Relaxed surfaces of CdSb2 (I4122)

Miller indices refer to the conventional cell with roughly a = 8.7 Å, c = 5.2 Å. A slab's termination, or an adsorbate's site, needn't be the most stable one. Unless it was free, the lattice is the bulk crystal's, which may come from another functional.

A (110) slab (6 Cd and 12 Sb atoms), relaxed in r2SCAN+rVV10 with the first 9 atoms held:
18
Lattice="5.0411 0 0 2.5205 6.1162 0 0 0 30.9361" pbc="T T F"
Cd 0 0 11.514
Sb 1.89 1.266 13.306
Sb 5.671 4.851 13.306
Cd 3.781 3.058 14.572
Sb 0.63 1.266 15.837
Sb 6.931 4.851 15.837
Cd 2.521 0 17.63
Sb 4.411 1.266 19.422
Sb 3.151 4.851 19.422
Sb 4.39 1.238 7.223
Sb 3.171 4.878 7.223
Cd 1.26 3.058 8.369
Sb 3.172 1.286 9.774
Sb 4.389 4.83 9.774
Cd 1.26 3.058 20.441
Sb 3.028 1.336 21.939
Sb 4.533 4.78 21.939
Cd 0 0 23.402
